Relaxed crystal structures

Ca2GaZr2N5 (P3m1), relaxed in r2SCAN:
{"group": "P3m1", "cell": {"a": 3.294, "c": 13.81}, "sites": [["N", "1a", 0, 0, 0], ["Ga", "1b", "1/3", "2/3", 0.0584], ["N", "1b", "1/3", "2/3", 0.1939], ["Zr", "1c", "2/3", "1/3", 0.272], ["N", "1a", 0, 0, 0.363], ["Ca", "1b", "1/3", "2/3", 0.4746], ["N", "1c", "2/3", "1/3", 0.5945], ["Zr", "1a", 0, 0, 0.679], ["N", "1b", "1/3", "2/3", 0.7693], ["Ca", "1c", "2/3", "1/3", 0.8809]]}

Na2GaNb2N5 (P3m1), relaxed in r2SCAN:
{"group": "P3m1", "cell": {"a": 3.134, "c": 13.961}, "sites": [["N", "1a", 0, 0, 0], ["Ga", "1b", "1/3", "2/3", 0.0451], ["N", "1b", "1/3", "2/3", 0.19], ["Nb", "1c", "2/3", "1/3", 0.2682], ["N", "1a", 0, 0, 0.3447], ["Na", "1b", "1/3", "2/3", 0.4712], ["N", "1c", "2/3", "1/3", 0.5919], ["Nb", "1a", 0, 0, 0.6709], ["N", "1b", "1/3", "2/3", 0.7476], ["Na", "1c", "2/3", "1/3", 0.8741]]}

Ca2GaNbN4 (I-4), relaxed in r2SCAN:
{"group": "I-4", "cell": {"a": 5.411, "c": 8.014}, "sites": [["Nb", "2a", 0, 0, 0], ["Ga", "2c", 0, 0.5, 0.25], ["Ca", "2b", 0, 0, 0.5], ["Ca", "2d", 0, 0.5, 0.75], ["N", "8g", 0.1831, 0.247, 0.127]]}

ZnScGaZrN4 (R3m), relaxed in r2SCAN:
{"group": "R3m", "cell": {"a": 3.234, "c": 31.338}, "sites": [["N", "3a", 0, 0, 0], ["Zn", "3a", 0, 0, 0.6995], ["N", "3a", 0, 0, 0.7619], ["Ga", "3a", 0, 0, 0.1134], ["N", "3a", 0, 0, 0.1761], ["Zr", "3a", 0, 0, 0.8747], ["N", "3a", 0, 0, 0.5856], ["Sc", "3a", 0, 0, 0.2958]]}

BeSc2GaZrN5 (P3m1), relaxed in r2SCAN:
{"group": "P3m1", "cell": {"a": 3.186, "c": 12.585}, "sites": [["N", "1a", 0, 0, 0], ["Be", "1b", "1/3", "2/3", 0.062], ["N", "1b", "1/3", "2/3", 0.1928], ["Ga", "1a", 0, 0, 0.2383], ["N", "1a", 0, 0, 0.3958], ["Zr", "1b", "1/3", "2/3", 0.4762], ["N", "1c", "2/3", "1/3", 0.5884], ["Sc", "1a", 0, 0, 0.6951], ["N", "1b", "1/3", "2/3", 0.7937], ["Sc", "1c", "2/3", "1/3", 0.9017]]}

MgGaAl2ZrN5 (R3m), relaxed in r2SCAN:
{"group": "R3m", "cell": {"a": 3.166, "c": 38.553}, "sites": [["N", "3a", 0, 0, 0], ["Al", "3a", 0, 0, 0.3509], ["N", "3a", 0, 0, 0.3995], ["Al", "3a", 0, 0, 0.0818], ["N", "3a", 0, 0, 0.1304], ["Ga", "3a", 0, 0, 0.4813], ["N", "3a", 0, 0, 0.5311], ["Zr", "3a", 0, 0, 0.8925], ["N", "3a", 0, 0, 0.2609], ["Mg", "3a", 0, 0, 0.6246]]}

MgSc2GaTiN5 (P3m1), relaxed in r2SCAN:
{"group": "P3m1", "cell": {"a": 3.147, "c": 13.086}, "sites": [["N", "1a", 0, 0, 0], ["Mg", "1b", "1/3", "2/3", 0.0818], ["N", "1b", "1/3", "2/3", 0.2376], ["Ga", "1a", 0, 0, 0.2842], ["N", "1a", 0, 0, 0.4365], ["Ti", "1b", "1/3", "2/3", 0.5036], ["N", "1c", "2/3", "1/3", 0.6027], ["Sc", "1a", 0, 0, 0.7041], ["N", "1b", "1/3", "2/3", 0.8003], ["Sc", "1c", "2/3", "1/3", 0.904]]}

ZnSc2GaZrN5 (P3m1), relaxed in r2SCAN:
{"group": "P3m1", "cell": {"a": 3.224, "c": 13.04}, "sites": [["N", "1a", 0, 0, 0], ["Zn", "1b", "1/3", "2/3", 0.0784], ["N", "1b", "1/3", "2/3", 0.2286], ["Ga", "1a", 0, 0, 0.2723], ["N", "1a", 0, 0, 0.4233], ["Zr", "1b", "1/3", "2/3", 0.5001], ["N", "1c", "2/3", "1/3", 0.6069], ["Sc", "1a", 0, 0, 0.7107], ["N", "1b", "1/3", "2/3", 0.8041], ["Sc", "1c", "2/3", "1/3", 0.9093]]}

ZnScGaZrN4 (P3m1), relaxed in r2SCAN:
{"group": "P3m1", "cell": {"a": 3.227, "c": 10.488}, "sites": [["N", "1a", 0, 0, 0], ["Zn", "1b", "1/3", "2/3", 0.0988], ["N", "1b", "1/3", "2/3", 0.2848], ["Ga", "1c", "2/3", "1/3", 0.3407], ["N", "1c", "2/3", "1/3", 0.5288], ["Zr", "1a", 0, 0, 0.626], ["N", "1b", "1/3", "2/3", 0.7574], ["Sc", "1c", "2/3", "1/3", 0.8881]]}

ZnScGaZrN4 (Pc), relaxed in r2SCAN:
{"group": "Pn", "cell": {"a": 6.799, "b": 5.941, "c": 5.213, "beta": 89.97}, "sites": [["Ga", "2a", 0.25, 0.3322, 0], ["Sc", "2a", 0.7517, 0.3471, -0.0095], ["Zn", "2a", 0.4972, 0.8296, -0.0021], ["Zr", "2a", 0.0005, 0.8435, -0.0067], ["N", "2a", 0.2497, 0.3183, 0.374], ["N", "2a", 0.7473, 0.3483, 0.3983], ["N", "2a", 0.5116, 0.8197, 0.3903], ["N", "2a", 0.9912, 0.8277, 0.394]]}
